Relaxed structures: Fm-3m Cu(111) on P63/mmc Ti2InN(0001)

13 cells of Cu(111) on 9 of Ti2InN(0001), with [4-1-3] along [11-20]; the film is strained by +1.0% and +1.0% in the plane and −0.6% along its normal. The learned potential PET-MAD placed the film on the substrate, for up to three pairs of terminations. DFT then relaxed up to 6 Å on each side of the interface, with the rest of the substrate held and the rest of the film rigid, and the same atoms of each slab alone.

The interface (Cu78In18N18Ti36), relaxed in r2SCAN+rVV10:
150
Lattice="9.1948 0 0 -4.5974 7.9629 0 0 0 38.4" pbc="T T F"
In -0.008 1.757 7.247
In 3.057 1.757 7.247
In 6.122 1.757 7.247
In -1.541 4.412 7.247
In 1.524 4.412 7.247
In 4.589 4.412 7.247
In -3.073 7.066 7.247
In -0.008 7.066 7.247
In 3.057 7.066 7.247
Ti 1.529 0.88 9.702
Ti 4.594 0.88 9.702
Ti 7.659 0.88 9.702
Ti -0.003 3.534 9.702
Ti 3.062 3.534 9.702
Ti 6.126 3.534 9.702
Ti -1.536 6.189 9.702
Ti 1.529 6.189 9.702
Ti 4.594 6.189 9.702
N 1.528 2.651 10.811
N 4.593 2.651 10.811
N 7.658 2.651 10.811
N -0.004 5.305 10.811
N 3.061 5.305 10.811
N 6.126 5.305 10.811
N -1.537 7.96 10.811
N 1.528 7.96 10.811
N 4.593 7.96 10.811
Ti -0.003 1.766 11.913
Ti 3.062 1.766 11.913
Ti 6.127 1.766 11.913
Ti -1.536 4.42 11.913
Ti 1.529 4.42 11.913
Ti 4.594 4.42 11.913
Ti -3.068 7.074 11.913
Ti -0.003 7.074 11.913
Ti 3.062 7.074 11.913
In 1.532 0.885 14.269
In 4.597 0.885 14.269
In 7.662 0.885 14.269
In 0 3.539 14.269
In 3.065 3.539 14.269
In 6.13 3.539 14.269
In -1.533 6.193 14.269
In 1.533 6.193 14.269
In 4.597 6.193 14.269
Ti -0.007 1.771 16.635
Ti -1.542 4.422 16.641
Ti 1.524 4.427 16.637
Ti -3.064 7.085 16.646
Ti 3.068 1.771 16.66
Ti 6.12 1.761 16.673
Ti 4.593 4.416 16.653
Ti -0.01 7.09 16.671
Ti 3.046 7.083 16.65
N 0 0 17.718
N 7.664 2.639 17.743
N 1.53 2.662 17.73
N -0.017 5.306 17.735
N 3.057 5.309 17.726
N 6.122 5.309 17.726
N 3.048 0.003 17.766
N 4.6 2.666 17.774
N 1.523 7.957 17.787
Ti 4.589 6.198 18.828
Ti 1.49 0.912 18.856
Ti 4.566 0.899 18.884
Ti 7.694 0.864 18.869
Ti -0.005 3.538 18.851
Ti 3.043 3.567 18.866
Ti 6.174 3.564 18.866
Ti 1.521 6.142 18.864
Ti -1.562 6.175 18.869
Cu 0.275 2.049 20.98
Cu 2.734 2.346 21.041
Cu -1.354 4.061 20.991
Cu 1.242 4.422 20.975
Cu 3.543 5.17 20.993
Cu -3.182 5.63 20.983
Cu -0.305 6.338 21.049
Cu 4.41 7.627 20.988
Cu -2.266 7.894 21.027
Cu 6.971 1.752 21.079
Cu 5.048 3.252 21.064
Cu 2.029 7.198 21.064
Cu 4.696 0.788 21.286
Cu 7.553 0.106 23.114
Cu 0.828 0.629 23.055
Cu -0.986 2.508 23.092
Cu 1.459 3.064 23.072
Cu 3.858 3.696 23.108
Cu 6.39 4.269 23.062
Cu -0.254 4.888 23.08
Cu 2.184 5.563 23.063
Cu 4.661 6.157 23.066
Cu -2.007 6.661 23.093
Cu 3.235 1.194 23.173
Cu 5.703 1.891 23.193
Cu 0.481 7.341 23.19
Cu -0.597 1.045 25.135
Cu 1.846 1.655 25.142
Cu 6.814 2.881 25.148
Cu 0.088 3.482 25.136
Cu 2.541 4.11 25.133
Cu 5.027 4.715 25.115
Cu -1.685 5.299 25.127
Cu 0.795 5.914 25.147
Cu 3.271 6.556 25.117
Cu -3.441 7.158 25.112
Cu 6.113 0.427 25.162
Cu 4.311 2.271 25.163
Cu -0.976 7.753 25.156
Cu 2.227 0.224 27.174
Cu 4.702 0.837 27.174
Cu 7.178 1.449 27.174
Cu 0.458 2.062 27.174
Cu 2.934 2.674 27.174
Cu 5.409 3.287 27.174
Cu -1.31 3.899 27.174
Cu 1.166 4.512 27.174
Cu 3.641 5.124 27.174
Cu -3.078 5.737 27.174
Cu -0.603 6.349 27.174
Cu 1.873 6.962 27.174
Cu 4.348 7.574 27.174
Cu 7.536 0.013 29.193
Cu 0.817 0.625 29.193
Cu 3.292 1.238 29.193
Cu 5.768 1.85 29.193
Cu -0.952 2.463 29.193
Cu 1.524 3.075 29.193
Cu 3.999 3.688 29.193
Cu 6.475 4.3 29.193
Cu -0.244 4.913 29.193
Cu 2.231 5.526 29.193
Cu 4.707 6.138 29.193
Cu -2.013 6.751 29.193
Cu 0.463 7.363 29.193
Cu 6.121 0.422 31.205
Cu -0.598 1.034 31.205
Cu 1.878 1.647 31.205
Cu 4.353 2.26 31.205
Cu 6.829 2.872 31.205
Cu 0.109 3.485 31.205
Cu 2.585 4.097 31.205
Cu 5.06 4.71 31.205
Cu -1.659 5.322 31.205
Cu 0.817 5.935 31.205
Cu 3.292 6.547 31.205
Cu -3.427 7.16 31.205
Cu -0.952 7.772 31.205

The strained slab of Fm-3m Cu(111) alone (Cu78), relaxed in r2SCAN+rVV10:
78
Lattice="9.1948 0 0 -4.5974 7.9629 0 0 0 24" pbc="T T F"
Cu 2.182 0.21 6.938
Cu 4.657 0.822 6.938
Cu 7.133 1.435 6.938
Cu 0.414 2.047 6.938
Cu 2.889 2.66 6.938
Cu 5.365 3.273 6.938
Cu -1.355 3.885 6.938
Cu 1.121 4.498 6.938
Cu 3.596 5.11 6.938
Cu -3.123 5.723 6.938
Cu -0.647 6.335 6.938
Cu 1.828 6.948 6.938
Cu 4.304 7.56 6.938
Cu 0.766 0.611 8.95
Cu 3.241 1.223 8.95
Cu 5.717 1.835 8.95
Cu -1.002 2.448 8.95
Cu 1.473 3.061 8.95
Cu 3.949 3.673 8.95
Cu 6.424 4.286 8.95
Cu -0.295 4.898 8.95
Cu 2.18 5.511 8.95
Cu 4.656 6.123 8.95
Cu -2.063 6.736 8.95
Cu 0.412 7.348 8.95
Cu 2.888 7.961 8.95
Cu 6.079 0.405 10.976
Cu 8.554 1.018 10.976
Cu 1.835 1.63 10.976
Cu 4.31 2.243 10.976
Cu 6.786 2.855 10.976
Cu 0.067 3.468 10.976
Cu 2.542 4.08 10.976
Cu 5.018 4.693 10.976
Cu -1.702 5.305 10.976
Cu 0.774 5.918 10.976
Cu 3.249 6.53 10.976
Cu -3.47 7.143 10.976
Cu -0.994 7.755 10.976
Cu 2.199 0.213 13.008
Cu 4.674 0.825 13.008
Cu 7.15 1.438 13.008
Cu 0.43 2.05 13.008
Cu 2.906 2.663 13.008
Cu 5.381 3.276 13.008
Cu -1.338 3.888 13.008
Cu 1.138 4.501 13.008
Cu 3.613 5.113 13.008
Cu -3.106 5.726 13.008
Cu -0.631 6.338 13.008
Cu 1.845 6.951 13.008
Cu 4.32 7.563 13.008
Cu 7.508 0.001 15.027
Cu 0.789 0.614 15.027
Cu 3.264 1.227 15.027
Cu 5.74 1.839 15.027
Cu -0.98 2.452 15.027
Cu 1.496 3.064 15.027
Cu 3.971 3.677 15.027
Cu 6.447 4.289 15.027
Cu -0.272 4.902 15.027
Cu 2.203 5.514 15.027
Cu 4.679 6.127 15.027
Cu -2.041 6.739 15.027
Cu 0.435 7.352 15.027
Cu 6.093 0.411 17.039
Cu 8.569 1.023 17.039
Cu 1.85 1.636 17.039
Cu 4.325 2.248 17.039
Cu 6.801 2.861 17.039
Cu 0.081 3.473 17.039
Cu 2.557 4.086 17.039
Cu 5.032 4.699 17.039
Cu -1.687 5.311 17.039
Cu 0.789 5.924 17.039
Cu 3.264 6.536 17.039
Cu -3.455 7.149 17.039
Cu -0.98 7.761 17.039
